Relaxed structures: P21/m ZrTe3(001) on Im-3m Ta(110)

2 cells of ZrTe3(001) on 6 of Ta(110), with [100] along [1-1-1]; the film is strained by +1.6% and −3.6% in the plane and +0.2% along its normal. The learned potential PET-MAD placed the film on the substrate, for up to three pairs of terminations. DFT then relaxed up to 6 Å on each side of the interface, with the rest of the substrate held and the rest of the film rigid, and the same atoms of each slab alone.

The interface (30 Ta, 24 Te and 8 Zr atoms), relaxed in r2SCAN+rVV10:
62
Lattice="-5.7054 0 0 0 -8.0687 0 0 0 43.2" pbc="T T F"
Ta -3.803 -5.382 7.36
Ta -0.95 -5.382 7.36
Ta -4.754 -2.692 7.36
Ta -1.901 -2.692 7.36
Ta -5.705 -0.003 7.36
Ta -2.852 -0.003 7.36
Ta -4.754 -6.725 9.565
Ta -1.901 -6.725 9.565
Ta -2.852 -4.035 9.565
Ta 0 -4.035 9.565
Ta -3.803 -1.346 9.565
Ta -0.951 -1.346 9.565
Ta -3.804 -5.379 11.929
Ta -0.951 -5.379 11.929
Ta -4.755 -2.69 11.929
Ta -1.902 -2.69 11.929
Ta -2.853 0 11.929
Ta 0 0 11.929
Ta -5.703 -4.032 14.207
Ta -2.853 -4.039 14.208
Ta -4.779 -6.745 14.298
Ta -1.922 -6.744 14.272
Ta -3.778 -1.325 14.298
Ta -0.929 -1.326 14.272
Ta -0.993 -5.362 16.42
Ta -1.858 -2.709 16.42
Ta -3.838 -5.339 16.515
Ta -4.718 -2.733 16.514
Ta -2.838 -8.048 16.664
Ta -0.013 -0.024 16.663
Te -5.557 -6.08 18.852
Te -3 -1.994 18.852
Te -2.675 -6.068 18.995
Te -0.176 -2.005 18.994
Zr -4.279 -4.037 20.609
Zr -4.279 -0.003 20.604
Te -1.423 -4.037 21.756
Te -1.423 -0.003 21.769
Te -4.279 -6.046 22.758
Te -4.281 -2.028 22.759
Zr -1.427 -6.054 23.959
Zr -1.427 -2.02 23.959
Te -2.843 -8.067 25.594
Te -2.843 -4.033 25.594
Te -0.068 -4.043 25.689
Te -0.068 -0.009 25.689
Te -4.309 -6.033 28.974
Te -4.309 -1.998 28.974
Te -1.541 -6.069 29.066
Te -1.541 -2.035 29.066
Zr -2.956 -4.041 30.705
Zr -2.956 -0.006 30.705
Te -0.094 -4.035 31.898
Te -0.094 -0.001 31.898
Te -2.959 -6.058 32.898
Te -2.959 -2.024 32.898
Zr -0.101 -6.052 34.104
Zr -0.101 -2.018 34.104
Te -1.526 -8.065 35.72
Te -1.526 -4.031 35.72
Te -4.434 -4.041 35.801
Te -4.434 -0.006 35.801

The strained slab of P21/m ZrTe3(001) alone (24 Te and 8 Zr atoms), relaxed in r2SCAN+rVV10:
32
Lattice="-5.7054 0 0 0 -8.0687 0 0 0 30.24" pbc="T T F"
Te -5.669 -6.051 6.617
Te -2.903 -2.027 6.612
Te -2.881 -6.062 6.655
Te -5.688 -2.016 6.655
Zr -4.285 -4.04 8.351
Zr -4.285 -0.004 8.352
Te -1.43 -4.04 9.544
Te -1.43 -0.004 9.544
Te -4.288 -6.056 10.536
Te -4.285 -2.022 10.536
Zr -1.433 -6.056 11.731
Zr -1.433 -2.022 11.731
Te -2.849 -4.035 13.366
Te -2.849 0 13.366
Te -0.074 -4.045 13.461
Te -0.074 -0.01 13.461
Te -4.315 -6.034 16.747
Te -4.315 -2 16.747
Te -1.547 -6.071 16.839
Te -1.547 -2.037 16.839
Zr -2.962 -4.043 18.477
Zr -2.962 -0.008 18.477
Te -0.1 -4.037 19.67
Te -0.1 -0.003 19.67
Te -2.965 -6.06 20.67
Te -2.965 -2.026 20.67
Zr -0.107 -6.054 21.877
Zr -0.107 -2.019 21.877
Te -1.532 -8.067 23.492
Te -1.532 -4.032 23.492
Te -4.441 -4.042 23.573
Te -4.441 -0.008 23.573
